Relaxed structures from a DFT study of O in place of N at the 180° domain wall on (21-30) in wurtzite AlN

They can include metastable forms and reference structures, such as a clean host or a free molecule. Learned potentials proposed many of the starting structures, and made any amorphous part.

The defect with the wall at one place (Al162N161O, charge +1), relaxed in r2SCAN+rVV10:
324
Lattice="14.9181 0 0 0 8.2116 0 -0.0002 2.931 27.5021" pbc="T T T"
N 2.639 0.239 0.374
N 7.612 0.239 0.375
N 12.585 0.239 0.375
Al 4.554 0.251 0.38
Al 9.526 0.251 0.38
Al 14.5 0.251 0.38
N 0.153 1.983 0.714
Al 2.068 1.97 0.716
N 5.124 1.983 0.714
Al 7.04 1.97 0.716
N 10.098 1.983 0.714
Al 12.013 1.97 0.716
N 2.636 5.525 1.397
Al 4.556 5.528 1.404
N 7.608 5.526 1.397
Al 9.528 5.528 1.404
N 12.582 5.526 1.397
Al 14.502 5.528 1.404
N 0.167 7.278 1.712
Al 2.053 7.271 1.702
N 5.138 7.278 1.712
Al 7.025 7.272 1.702
N 10.112 7.278 1.712
Al 11.998 7.271 1.701
N 2.65 2.588 2.39
Al 4.54 2.587 2.383
N 7.622 2.589 2.389
Al 9.513 2.587 2.383
N 12.596 2.589 2.389
Al 14.486 2.587 2.383
N 0.165 4.34 2.73
Al 2.056 4.345 2.721
N 5.136 4.341 2.731
Al 7.028 4.345 2.721
N 10.11 4.341 2.73
Al 12.001 4.345 2.72
N 2.646 7.864 3.404
Al 4.542 7.867 3.405
N 7.618 7.865 3.403
Al 9.515 7.867 3.404
N 12.592 7.865 3.402
Al 14.489 7.867 3.405
N 0.161 1.413 3.743
Al 2.058 1.411 3.741
N 5.132 1.414 3.743
Al 7.03 1.411 3.74
N 10.105 1.414 3.742
Al 12.003 1.411 3.739
N 2.646 4.929 4.423
Al 4.543 4.93 4.421
N 7.618 4.929 4.422
Al 9.515 4.93 4.42
N 12.592 4.929 4.421
Al 14.489 4.929 4.42
N 0.161 6.689 4.76
Al 2.06 6.69 4.754
N 5.132 6.69 4.76
Al 7.031 6.69 4.753
N 10.105 6.69 4.758
Al 12.004 6.69 4.751
N 2.647 1.998 5.438
Al 4.545 1.998 5.433
N 7.619 1.998 5.436
Al 9.516 1.998 5.431
N 12.593 1.998 5.436
Al 14.491 1.997 5.432
N 0.161 3.756 5.777
Al 2.059 3.757 5.772
N 5.132 3.757 5.778
Al 7.03 3.757 5.771
N 10.106 3.756 5.776
Al 12.003 3.757 5.768
Al 9.516 7.276 6.449
Al 14.492 7.276 6.45
N 2.646 7.276 6.458
Al 4.545 7.276 6.452
N 7.617 7.276 6.454
N 12.593 7.276 6.453
N 0.161 0.824 6.793
Al 2.058 0.825 6.784
N 5.131 0.826 6.793
Al 7.028 0.825 6.782
N 10.105 0.825 6.79
Al 12.001 0.824 6.779
N 2.646 4.341 7.473
Al 4.545 4.343 7.465
N 7.617 4.341 7.47
Al 9.514 4.344 7.461
N 12.592 4.341 7.468
Al 14.489 4.343 7.461
N 0.16 6.101 7.816
Al 2.058 6.099 7.801
N 5.129 6.102 7.814
Al 7.027 6.1 7.799
N 10.104 6.101 7.809
Al 11.999 6.099 7.793
N 2.649 1.413 8.487
Al 4.543 1.409 8.485
N 7.621 1.414 8.482
Al 9.512 1.41 8.48
N 12.596 1.414 8.48
Al 14.486 1.409 8.48
N 0.164 3.165 8.824
Al 2.056 3.167 8.822
N 5.135 3.166 8.826
Al 7.026 3.167 8.821
N 10.108 3.167 8.82
Al 11.995 3.166 8.812
N 2.647 6.688 9.512
Al 4.539 6.695 9.507
N 7.625 6.688 9.5
Al 9.51 6.696 9.499
N 12.598 6.689 9.497
Al 14.48 6.698 9.498
N 0.143 8.443 9.822
Al 2.068 8.44 9.806
N 5.119 8.441 9.819
Al 7.041 8.438 9.801
N 10.095 8.442 9.812
Al 12.012 8.438 9.794
N 2.635 3.77 10.503
Al 4.556 3.784 10.492
N 7.615 3.771 10.497
Al 9.528 3.787 10.485
N 12.582 3.769 10.491
Al 14.491 3.782 10.478
Al 2.069 5.498 10.829
N 5.124 5.515 10.843
Al 7.042 5.503 10.824
N 10.106 5.518 10.836
Al 12.013 5.502 10.812
N 0.14 5.511 10.85
N 2.154 9.04 11.598
Al 5.23 9.049 11.591
N 7.144 9.038 11.588
Al 10.197 9.049 11.582
N 12.117 9.037 11.583
Al 0.246 9.055 11.586
Al 2.744 2.557 11.927
N 4.651 2.568 11.934
Al 7.718 2.557 11.924
N 9.639 2.572 11.925
Al 12.669 2.558 11.915
N 14.59 2.585 11.937
N 2.137 6.109 12.629
Al 5.242 6.117 12.616
N 7.157 6.112 12.607
Al 10.194 6.117 12.605
N 12.147 6.106 12.603
Al 0.251 6.155 12.579
Al 2.756 7.862 12.917
N 4.638 7.86 12.923
Al 7.734 7.86 12.911
N 9.627 7.865 12.921
Al 12.689 7.869 12.914
N 14.578 7.865 12.937
Al 0.281 3.123 13.588
N 2.14 3.194 13.606
Al 5.254 3.174 13.594
N 7.143 3.177 13.6
Al 10.208 3.169 13.595
N 12.12 3.179 13.602
Al 2.775 4.937 13.934
N 4.651 4.929 13.939
Al 7.737 4.933 13.933
N 9.639 4.929 13.94
Al 12.612 4.932 13.936
O 14.574 4.932 13.94
Al 0.271 8.464 14.623
N 2.159 8.46 14.614
Al 5.245 8.454 14.617
N 7.142 8.452 14.611
Al 10.209 8.454 14.619
N 12.11 8.454 14.612
N 4.651 2.003 14.949
Al 2.76 2.003 14.961
Al 7.728 1.999 14.957
N 9.63 2.002 14.953
Al 12.686 1.997 14.965
N 14.589 2.019 14.954
N 2.146 5.515 15.617
Al 5.252 5.518 15.636
N 7.147 5.516 15.628
Al 10.206 5.519 15.643
N 12.126 5.516 15.627
Al 0.282 5.541 15.696
Al 2.757 7.284 15.968
N 4.649 7.274 15.963
Al 7.727 7.279 15.97
N 9.63 7.277 15.968
Al 12.685 7.287 15.973
N 14.589 7.275 15.953
N 2.162 2.587 16.645
Al 5.243 2.585 16.649
N 7.14 2.586 16.645
N 12.108 2.585 16.648
Al 0.271 2.583 16.659
Al 10.207 2.583 16.655
Al 2.758 4.342 16.99
N 4.649 4.347 16.979
Al 7.728 4.345 16.99
N 9.629 4.345 16.986
Al 12.687 4.339 16.998
N 14.589 4.344 16.969
Al 0.265 7.867 17.672
N 2.159 7.861 17.654
Al 5.241 7.863 17.665
N 7.138 7.863 17.658
Al 10.208 7.864 17.671
N 12.109 7.862 17.66
Al 2.755 9.621 18.006
N 4.65 9.623 17.996
Al 7.723 9.622 18.006
N 9.622 9.623 18.001
Al 12.691 9.622 18.011
N 14.591 9.622 17.995
Al 0.264 4.93 18.689
N 2.158 4.93 18.67
Al 5.24 4.931 18.682
N 7.137 4.93 18.676
Al 10.208 4.931 18.689
N 12.108 4.931 18.677
Al 2.752 6.69 19.02
N 4.648 6.69 19.012
Al 7.723 6.69 19.021
N 9.622 6.69 19.017
Al 12.693 6.69 19.025
N 14.592 6.689 19.009
Al 0.264 10.207 19.701
N 2.16 10.207 19.689
Al 5.237 10.209 19.698
N 7.135 10.208 19.693
Al 10.207 10.208 19.703
N 12.106 10.208 19.694
Al 2.751 3.756 20.035
N 4.647 3.757 20.027
Al 7.722 3.756 20.037
N 9.621 3.757 20.032
Al 12.692 3.755 20.04
N 14.591 3.755 20.026
Al 0.263 7.276 20.715
N 2.16 7.276 20.705
Al 5.236 7.276 20.714
N 7.134 7.276 20.708
Al 10.207 7.277 20.718
N 12.106 7.276 20.709
N 4.647 9.036 21.046
N 9.62 9.035 21.05
N 14.591 9.034 21.046
Al 2.75 9.035 21.053
Al 7.721 9.035 21.054
Al 12.693 9.035 21.056
Al 0.262 4.342 21.73
N 2.159 4.342 21.72
Al 5.235 4.343 21.729
N 7.133 4.343 21.723
Al 10.207 4.343 21.732
N 12.105 4.343 21.724
Al 2.749 6.102 22.067
N 4.646 6.102 22.061
Al 7.721 6.102 22.068
N 9.619 6.102 22.064
Al 12.693 6.102 22.07
N 14.591 6.101 22.06
Al 0.261 9.621 22.748
N 2.16 9.621 22.741
Al 5.234 9.622 22.748
N 7.132 9.622 22.743
N 12.105 9.622 22.744
Al 10.206 9.622 22.75
Al 2.75 3.17 23.079
N 4.646 3.171 23.077
Al 7.722 3.17 23.081
N 9.619 3.171 23.08
Al 12.694 3.17 23.082
N 14.591 3.17 23.077
Al 0.262 6.688 23.759
N 2.16 6.686 23.755
Al 5.235 6.689 23.759
N 7.132 6.686 23.757
Al 10.207 6.689 23.761
N 12.105 6.686 23.757
Al 2.75 8.444 24.096
N 4.646 8.447 24.097
Al 7.722 8.444 24.097
N 9.619 8.446 24.099
Al 12.695 8.444 24.098
N 14.592 8.446 24.097
Al 0.264 3.754 24.779
N 2.155 3.759 24.769
Al 5.236 3.755 24.779
N 7.128 3.759 24.771
Al 10.209 3.755 24.781
N 12.101 3.759 24.771
Al 2.752 5.513 25.117
N 4.642 5.511 25.11
Al 7.724 5.513 25.118
N 9.615 5.511 25.111
Al 12.697 5.513 25.118
N 14.588 5.511 25.109
Al 0.267 9.04 25.799
N 2.153 9.033 25.788
Al 5.239 9.04 25.799
N 7.126 9.033 25.789
Al 10.212 9.04 25.8
N 12.099 9.033 25.789
Al 2.736 10.783 26.096
N 4.656 10.786 26.103
Al 7.708 10.783 26.097
N 9.629 10.786 26.104
Al 12.682 10.783 26.097
N 14.602 10.786 26.102
Al 0.252 6.129 26.784
N 2.167 6.116 26.785
Al 5.224 6.13 26.784
N 7.139 6.117 26.786
Al 10.197 6.13 26.785
N 12.113 6.117 26.786
Al 2.738 7.848 27.121
Al 7.71 7.849 27.121
Al 12.684 7.848 27.121
N 4.653 7.86 27.126
N 9.625 7.86 27.126
N 14.599 7.86 27.126

The defect with the wall at one place (Al162N161O, charge +1), relaxed in r2SCAN+rVV10:
324
Lattice="14.9181 0 0 0 8.2116 0 -0.0002 2.931 27.5021" pbc="T T T"
N 2.639 0.239 0.374
N 7.612 0.24 0.374
N 12.586 0.239 0.374
Al 4.554 0.251 0.379
Al 9.527 0.251 0.38
Al 14.5 0.251 0.38
N 0.153 1.983 0.715
Al 2.068 1.97 0.717
N 5.125 1.983 0.714
Al 7.04 1.97 0.717
N 10.098 1.983 0.715
Al 12.014 1.97 0.717
N 2.636 5.525 1.398
Al 4.557 5.528 1.404
N 7.609 5.526 1.398
Al 9.529 5.528 1.404
N 12.582 5.526 1.398
Al 14.503 5.528 1.404
N 0.167 7.278 1.712
Al 2.054 7.271 1.701
N 5.139 7.278 1.711
Al 7.026 7.272 1.701
N 10.112 7.278 1.711
Al 11.999 7.271 1.701
N 2.651 2.588 2.39
Al 4.541 2.587 2.383
N 7.623 2.588 2.39
Al 9.514 2.587 2.383
N 12.596 2.588 2.39
Al 14.487 2.587 2.383
N 0.165 4.34 2.731
Al 2.057 4.345 2.721
N 5.137 4.341 2.73
Al 7.029 4.345 2.721
N 10.11 4.34 2.73
Al 12.002 4.345 2.721
N 2.647 7.865 3.403
Al 4.543 7.867 3.404
N 7.619 7.865 3.402
Al 9.516 7.867 3.404
N 12.593 7.865 3.402
Al 14.489 7.867 3.404
N 0.161 1.413 3.744
Al 2.059 1.411 3.741
N 5.133 1.414 3.744
Al 7.031 1.411 3.741
N 10.106 1.414 3.743
Al 12.004 1.411 3.74
N 2.648 4.929 4.423
Al 4.544 4.929 4.421
N 7.62 4.929 4.422
Al 9.516 4.929 4.42
N 12.593 4.929 4.421
Al 14.49 4.929 4.42
N 0.162 6.689 4.758
Al 2.061 6.69 4.752
N 5.133 6.69 4.758
Al 7.032 6.69 4.751
N 10.107 6.69 4.757
Al 12.005 6.69 4.75
N 2.648 1.998 5.439
Al 4.546 1.998 5.433
N 7.62 1.998 5.438
Al 9.517 1.998 5.432
N 12.594 1.998 5.438
Al 14.492 1.998 5.433
N 0.162 3.757 5.779
Al 2.061 3.757 5.772
N 5.133 3.757 5.779
Al 7.031 3.757 5.771
N 10.107 3.757 5.778
Al 12.004 3.757 5.769
Al 4.546 7.276 6.448
Al 9.517 7.276 6.446
Al 14.492 7.275 6.447
N 2.647 7.276 6.454
N 7.619 7.276 6.451
N 12.594 7.276 6.45
N 0.162 0.822 6.793
Al 2.061 0.823 6.787
N 5.133 0.824 6.793
Al 7.031 0.824 6.785
N 10.107 0.823 6.791
Al 12.004 0.823 6.783
N 2.647 4.344 7.475
Al 4.547 4.343 7.468
N 7.618 4.344 7.472
Al 9.516 4.344 7.465
N 12.594 4.344 7.471
Al 14.492 4.343 7.465
N 0.162 6.103 7.812
Al 2.06 6.104 7.8
N 5.131 6.105 7.81
Al 7.029 6.104 7.798
N 10.106 6.104 7.807
Al 12.001 6.104 7.793
N 2.646 1.407 8.489
Al 4.546 1.41 8.479
N 7.617 1.407 8.486
Al 9.514 1.411 8.476
N 12.594 1.407 8.484
Al 14.491 1.409 8.476
N 0.163 3.167 8.828
Al 2.06 3.165 8.814
N 5.131 3.169 8.83
Al 7.029 3.166 8.815
N 10.104 3.168 8.826
Al 11.998 3.164 8.807
N 2.647 6.692 9.508
Al 4.544 6.688 9.502
N 7.623 6.693 9.498
Al 9.514 6.69 9.495
N 12.598 6.694 9.496
Al 14.485 6.691 9.494
N 0.164 8.445 9.847
Al 2.057 8.448 9.84
N 5.134 8.445 9.842
Al 7.026 8.446 9.838
N 10.11 8.446 9.836
Al 11.997 8.446 9.83
N 2.651 3.756 10.522
Al 4.544 3.761 10.522
N 7.627 3.755 10.516
Al 9.512 3.763 10.517
N 12.598 3.754 10.51
Al 14.478 3.758 10.506
N 0.138 5.503 10.842
Al 2.073 5.501 10.819
N 5.121 5.508 10.836
Al 7.044 5.505 10.815
N 10.102 5.51 10.829
Al 12.015 5.502 10.803
N 12.584 9.05 11.511
N 2.63 9.053 11.523
Al 4.554 9.063 11.509
N 7.615 9.05 11.513
Al 9.528 9.065 11.501
Al 14.491 9.064 11.503
Al 2.07 2.576 11.843
Al 7.043 2.57 11.841
Al 12.012 2.57 11.83
N 0.14 2.593 11.861
N 5.124 2.582 11.858
N 10.107 2.584 11.853
N 2.134 6.102 12.622
Al 5.242 6.118 12.607
N 7.153 6.105 12.601
Al 10.197 6.119 12.596
N 12.141 6.1 12.596
Al 0.253 6.159 12.567
N 4.649 7.843 12.944
Al 7.721 7.837 12.942
Al 12.667 7.848 12.943
N 9.643 7.85 12.939
Al 2.742 7.838 12.95
N 14.585 7.847 12.959
Al 0.251 3.137 13.627
N 2.138 3.2 13.636
Al 5.241 3.183 13.633
N 7.157 3.181 13.622
Al 10.194 3.176 13.627
N 12.147 3.182 13.617
Al 2.774 4.929 13.931
N 4.646 4.932 13.937
Al 7.74 4.926 13.928
N 9.638 4.933 13.937
Al 12.616 4.929 13.932
O 14.569 4.934 13.938
Al 0.269 8.462 14.618
N 2.152 8.463 14.617
Al 5.245 8.454 14.61
N 7.137 8.455 14.614
Al 10.209 8.453 14.614
N 12.103 8.457 14.618
Al 2.756 2.006 14.955
N 4.642 1.998 14.95
Al 7.73 2.001 14.951
N 9.626 1.997 14.955
Al 12.685 1.997 14.961
N 14.58 2.01 14.961
N 2.146 5.519 15.615
Al 5.251 5.523 15.634
N 7.146 5.519 15.624
Al 10.206 5.523 15.641
N 12.126 5.519 15.624
Al 0.283 5.547 15.699
Al 2.757 7.286 15.972
N 4.648 7.278 15.965
Al 7.727 7.279 15.973
N 9.629 7.28 15.97
Al 12.685 7.287 15.978
N 14.587 7.278 15.958
N 2.16 2.585 16.646
N 7.139 2.584 16.644
N 12.106 2.584 16.648
Al 0.27 2.581 16.663
Al 5.242 2.584 16.651
Al 10.207 2.583 16.657
Al 2.756 4.342 16.987
N 4.648 4.347 16.976
Al 7.725 4.345 16.986
N 9.628 4.346 16.983
Al 12.685 4.339 16.995
N 14.588 4.344 16.966
Al 0.264 7.868 17.674
N 2.158 7.863 17.656
Al 5.24 7.864 17.666
N 7.136 7.863 17.66
Al 10.206 7.865 17.672
N 12.107 7.863 17.662
Al 2.753 9.623 18.007
N 4.648 9.623 17.997
Al 7.722 9.623 18.006
N 9.621 9.623 18.002
Al 12.69 9.623 18.012
N 14.589 9.623 17.998
Al 0.263 4.931 18.689
N 2.158 4.931 18.669
Al 5.238 4.931 18.68
N 7.136 4.93 18.673
Al 10.207 4.931 18.687
N 12.107 4.931 18.675
Al 2.751 6.69 19.021
N 4.647 6.69 19.012
Al 7.722 6.69 19.022
N 9.621 6.69 19.017
Al 12.692 6.69 19.025
N 14.591 6.689 19.01
Al 0.263 10.207 19.703
N 2.159 10.208 19.691
Al 5.237 10.209 19.699
N 7.134 10.209 19.693
Al 10.206 10.209 19.703
N 12.105 10.209 19.695
Al 2.75 3.756 20.034
N 4.646 3.758 20.026
Al 7.721 3.757 20.036
N 9.62 3.757 20.031
Al 12.691 3.756 20.039
N 14.59 3.756 20.025
Al 0.262 7.276 20.716
N 2.159 7.276 20.705
Al 5.235 7.276 20.714
N 7.133 7.276 20.708
Al 10.206 7.277 20.718
N 12.105 7.276 20.709
N 4.646 9.036 21.047
N 14.591 9.034 21.047
Al 2.749 9.035 21.053
Al 7.721 9.035 21.054
N 9.619 9.036 21.05
Al 12.692 9.035 21.056
Al 0.261 4.342 21.729
N 2.159 4.343 21.72
Al 5.234 4.343 21.728
N 7.132 4.343 21.723
Al 10.206 4.343 21.732
N 12.105 4.343 21.724
Al 2.748 6.102 22.067
N 4.646 6.102 22.061
Al 7.72 6.102 22.068
N 9.618 6.102 22.064
Al 12.693 6.102 22.07
N 14.591 6.101 22.061
Al 0.261 9.621 22.749
N 2.159 9.621 22.741
Al 5.233 9.622 22.748
N 7.132 9.622 22.743
N 12.105 9.622 22.744
Al 10.205 9.622 22.75
Al 2.749 3.17 23.079
N 4.646 3.171 23.077
Al 7.721 3.171 23.08
N 9.618 3.171 23.08
Al 12.694 3.17 23.082
N 14.591 3.17 23.077
Al 0.262 6.688 23.759
N 2.159 6.686 23.755
Al 5.234 6.689 23.759
N 7.132 6.686 23.757
Al 10.207 6.689 23.761
N 12.105 6.686 23.758
Al 2.75 8.444 24.096
N 4.646 8.447 24.097
Al 7.722 8.444 24.097
N 9.619 8.446 24.099
Al 12.695 8.444 24.098
N 14.592 8.446 24.098
Al 0.264 3.755 24.779
N 2.155 3.759 24.769
Al 5.236 3.755 24.779
N 7.128 3.759 24.77
Al 10.209 3.755 24.781
N 12.101 3.759 24.771
Al 2.752 5.513 25.117
N 4.642 5.511 25.11
Al 7.724 5.513 25.118
N 9.615 5.511 25.111
Al 12.697 5.513 25.118
N 14.588 5.511 25.11
Al 0.267 9.04 25.799
N 2.153 9.033 25.788
Al 5.239 9.04 25.799
N 7.126 9.033 25.789
Al 10.212 9.04 25.8
N 12.099 9.033 25.79
Al 2.736 10.783 26.096
N 4.656 10.786 26.102
Al 7.709 10.783 26.097
N 9.629 10.786 26.103
Al 12.682 10.783 26.097
N 14.602 10.786 26.102
Al 0.252 6.129 26.784
N 2.167 6.116 26.785
Al 5.225 6.13 26.784
N 7.14 6.117 26.786
Al 10.197 6.13 26.785
N 12.113 6.117 26.786
Al 2.738 7.848 27.121
Al 7.711 7.849 27.121
Al 12.684 7.848 27.122
N 4.653 7.86 27.126
N 9.626 7.86 27.127
N 14.599 7.86 27.126

The defect with the wall at one place (Al162N161O, charge +1), relaxed in r2SCAN+rVV10:
324
Lattice="14.9181 0 0 0 8.2116 0 -0.0002 2.931 27.5021" pbc="T T T"
N 2.64 0.239 0.374
N 7.613 0.24 0.375
N 12.586 0.239 0.375
Al 4.555 0.251 0.379
Al 9.527 0.251 0.381
Al 14.501 0.251 0.38
N 0.153 1.983 0.715
Al 2.069 1.971 0.716
N 5.125 1.983 0.714
Al 7.041 1.971 0.717
N 10.099 1.983 0.715
Al 12.014 1.97 0.717
N 2.637 5.526 1.397
Al 4.557 5.528 1.403
N 7.61 5.526 1.397
Al 9.53 5.528 1.404
N 12.583 5.526 1.398
Al 14.503 5.528 1.404
N 0.168 7.278 1.712
Al 2.054 7.272 1.701
N 5.14 7.278 1.711
Al 7.027 7.272 1.702
N 10.113 7.278 1.712
Al 12 7.271 1.702
N 2.651 2.588 2.39
Al 4.542 2.587 2.383
N 7.624 2.589 2.39
Al 9.515 2.587 2.384
N 12.597 2.588 2.391
Al 14.488 2.587 2.384
N 0.166 4.34 2.73
Al 2.058 4.345 2.721
N 5.138 4.341 2.729
Al 7.03 4.345 2.721
N 10.111 4.341 2.73
Al 12.003 4.345 2.721
N 2.648 7.865 3.403
Al 4.544 7.867 3.404
N 7.62 7.865 3.403
Al 9.517 7.867 3.405
N 12.594 7.865 3.404
Al 14.49 7.867 3.405
N 0.162 1.413 3.745
Al 2.06 1.411 3.741
N 5.134 1.414 3.744
Al 7.032 1.411 3.741
N 10.108 1.414 3.744
Al 12.005 1.411 3.742
N 2.649 4.929 4.421
Al 4.546 4.93 4.42
N 7.621 4.929 4.421
Al 9.518 4.93 4.42
N 12.595 4.929 4.422
Al 14.491 4.929 4.42
N 0.163 6.689 4.76
Al 2.062 6.69 4.753
N 5.135 6.69 4.758
Al 7.034 6.69 4.753
N 10.108 6.69 4.759
Al 12.007 6.69 4.753
N 2.649 1.998 5.439
Al 4.547 1.998 5.433
N 7.622 1.998 5.438
Al 9.519 1.998 5.433
N 12.595 1.997 5.439
Al 14.493 1.997 5.434
N 0.164 3.756 5.778
Al 2.062 3.758 5.77
N 5.135 3.758 5.777
Al 7.033 3.758 5.77
N 10.109 3.757 5.777
Al 12.006 3.757 5.769
Al 4.547 7.277 6.447
Al 9.519 7.276 6.448
Al 14.494 7.276 6.448
N 2.649 7.277 6.454
N 7.621 7.276 6.453
N 12.596 7.275 6.455
N 0.164 0.823 6.796
Al 2.062 0.824 6.787
N 5.135 0.825 6.793
Al 7.033 0.824 6.787
N 10.109 0.824 6.794
Al 12.006 0.823 6.786
N 2.649 4.345 7.47
Al 4.548 4.344 7.464
N 7.621 4.344 7.469
Al 9.518 4.343 7.463
N 12.597 4.343 7.47
Al 14.494 4.342 7.463
N 0.165 6.101 7.813
Al 2.064 6.103 7.802
N 5.134 6.104 7.808
Al 7.032 6.103 7.801
N 10.11 6.102 7.809
Al 12.007 6.101 7.801
N 2.648 1.412 8.489
Al 4.549 1.411 8.482
N 7.62 1.41 8.488
Al 9.518 1.41 8.481
N 12.596 1.409 8.489
Al 14.495 1.409 8.481
N 0.165 3.17 8.826
Al 2.063 3.172 8.814
N 5.134 3.172 8.825
Al 7.031 3.171 8.814
N 10.108 3.171 8.824
Al 12.002 3.168 8.809
N 2.645 6.689 9.506
Al 4.547 6.692 9.494
N 7.62 6.686 9.502
Al 9.517 6.69 9.492
N 12.6 6.684 9.508
Al 14.496 6.691 9.492
Al 2.062 8.449 9.833
N 5.13 8.45 9.845
Al 7.028 8.445 9.831
N 10.108 8.446 9.842
Al 12.002 8.443 9.827
N 0.164 8.448 9.851
N 2.651 3.763 10.518
Al 4.547 3.756 10.516
N 7.626 3.761 10.514
Al 9.516 3.754 10.514
N 12.599 3.759 10.512
Al 14.485 3.752 10.505
Al 11.998 5.508 10.843
N 0.167 5.504 10.873
Al 2.067 5.516 10.856
N 5.135 5.514 10.855
Al 7.027 5.513 10.853
N 10.116 5.513 10.856
N 2.647 9.044 11.54
Al 4.542 9.045 11.538
N 7.627 9.033 11.532
Al 9.511 9.037 11.532
N 12.604 9.028 11.533
Al 14.486 9.041 11.535
Al 2.074 2.583 11.836
Al 7.046 2.572 11.832
N 10.103 2.572 11.845
Al 12.015 2.566 11.823
N 0.138 2.586 11.857
N 5.123 2.579 11.851
N 2.633 6.117 12.537
Al 4.563 6.134 12.521
N 7.613 6.117 12.53
Al 9.519 6.135 12.515
N 12.608 6.109 12.54
Al 14.484 6.163 12.486
N 0.153 7.853 12.881
Al 2.08 7.854 12.866
N 5.122 7.864 12.87
Al 7.039 7.851 12.861
N 10.107 7.858 12.865
Al 12.011 7.857 12.861
Al 0.248 3.146 13.621
N 2.132 3.198 13.63
Al 5.246 3.185 13.624
N 7.157 3.173 13.616
Al 10.191 3.173 13.616
N 12.136 3.173 13.609
Al 2.774 4.906 13.962
N 4.666 4.916 13.957
Al 7.724 4.904 13.96
N 9.659 4.92 13.951
Al 12.561 4.915 13.951
O 14.574 4.911 13.966
N 2.164 8.471 14.641
Al 5.227 8.465 14.648
N 7.147 8.459 14.639
Al 10.193 8.458 14.647
N 12.12 8.459 14.637
Al 0.253 8.472 14.653
N 4.639 2.006 14.948
Al 7.732 1.992 14.948
Al 2.757 2.003 14.951
N 9.622 1.998 14.953
Al 12.687 1.992 14.956
N 14.576 2.015 14.958
N 2.135 5.523 15.612
Al 5.254 5.523 15.629
N 7.143 5.522 15.63
Al 10.202 5.522 15.64
N 12.113 5.523 15.63
Al 0.274 5.54 15.68
Al 2.754 7.287 15.964
N 4.641 7.272 15.966
Al 7.726 7.281 15.969
N 9.621 7.275 15.973
Al 12.685 7.288 15.973
N 14.58 7.27 15.956
N 2.159 2.59 16.642
N 7.137 2.587 16.642
N 12.104 2.586 16.644
Al 0.269 2.586 16.662
Al 5.24 2.591 16.651
Al 10.206 2.586 16.657
Al 2.753 4.345 16.988
Al 7.724 4.344 16.992
N 9.625 4.347 16.985
Al 12.683 4.339 16.997
N 14.585 4.347 16.966
N 4.646 4.352 16.977
Al 0.263 7.865 17.674
N 2.155 7.861 17.654
Al 5.238 7.863 17.668
N 7.134 7.862 17.66
Al 10.205 7.864 17.675
N 12.105 7.862 17.662
Al 2.75 9.623 18.002
N 4.646 9.624 17.993
Al 7.718 9.623 18.004
N 9.619 9.623 18
Al 12.687 9.623 18.008
N 14.588 9.622 17.993
Al 0.26 4.931 18.686
N 2.155 4.932 18.668
Al 5.236 4.933 18.681
N 7.133 4.931 18.676
Al 10.205 4.931 18.688
N 12.105 4.931 18.676
Al 2.748 6.691 19.02
N 4.644 6.691 19.014
Al 7.72 6.691 19.023
N 9.619 6.69 19.018
Al 12.69 6.691 19.025
N 14.589 6.689 19.01
Al 0.261 10.207 19.7
N 2.158 10.208 19.688
Al 5.234 10.209 19.697
N 7.132 10.209 19.692
Al 10.204 10.209 19.702
N 12.103 10.209 19.693
Al 2.748 3.757 20.033
N 4.644 3.758 20.026
Al 7.719 3.757 20.037
N 9.618 3.757 20.032
Al 12.69 3.756 20.039
N 14.589 3.756 20.023
Al 0.261 7.276 20.715
N 2.157 7.276 20.705
Al 5.234 7.277 20.715
N 7.131 7.276 20.709
Al 10.205 7.277 20.718
N 12.104 7.276 20.71
N 4.644 9.037 21.046
N 9.617 9.036 21.049
N 14.589 9.035 21.045
Al 2.747 9.036 21.052
Al 7.719 9.036 21.054
Al 12.691 9.035 21.055
Al 0.26 4.342 21.728
N 2.157 4.343 21.719
Al 5.233 4.343 21.728
N 7.13 4.343 21.723
Al 10.205 4.343 21.732
N 12.104 4.343 21.724
Al 2.747 6.102 22.066
N 4.644 6.102 22.061
Al 7.719 6.102 22.069
N 9.617 6.102 22.064
Al 12.691 6.102 22.07
N 14.59 6.101 22.06
Al 0.26 9.621 22.748
N 2.158 9.622 22.74
Al 5.232 9.622 22.747
N 7.131 9.622 22.743
Al 10.204 9.622 22.75
N 12.104 9.622 22.743
Al 2.748 3.171 23.078
N 4.644 3.172 23.077
Al 7.72 3.171 23.081
N 9.617 3.171 23.08
Al 12.693 3.17 23.081
N 14.59 3.171 23.076
Al 0.261 6.688 23.759
N 2.159 6.686 23.755
Al 5.234 6.689 23.759
N 7.131 6.686 23.757
Al 10.206 6.689 23.761
N 12.104 6.686 23.758
Al 2.749 8.444 24.095
N 4.646 8.447 24.097
Al 7.721 8.445 24.097
N 9.618 8.447 24.099
Al 12.694 8.444 24.097
N 14.591 8.446 24.097
Al 0.263 3.755 24.779
N 2.155 3.759 24.768
Al 5.236 3.755 24.779
N 7.127 3.759 24.771
Al 10.209 3.755 24.781
N 12.101 3.759 24.771
Al 2.751 5.513 25.116
N 4.642 5.512 25.11
Al 7.724 5.513 25.118
N 9.615 5.511 25.112
Al 12.697 5.513 25.118
N 14.588 5.511 25.11
Al 0.267 9.04 25.799
N 2.153 9.033 25.788
Al 5.239 9.04 25.798
N 7.126 9.034 25.789
Al 10.212 9.04 25.8
N 12.099 9.033 25.789
Al 2.736 10.783 26.096
N 4.656 10.786 26.102
Al 7.709 10.783 26.097
N 9.629 10.786 26.104
Al 12.681 10.783 26.097
N 14.602 10.786 26.102
Al 0.252 6.129 26.784
N 2.167 6.117 26.785
Al 5.225 6.13 26.784
N 7.14 6.117 26.786
Al 10.198 6.129 26.785
N 12.113 6.117 26.787
Al 2.739 7.849 27.12
Al 7.711 7.849 27.121
Al 12.684 7.849 27.122
N 4.653 7.861 27.125
N 9.626 7.86 27.126
N 14.599 7.86 27.125
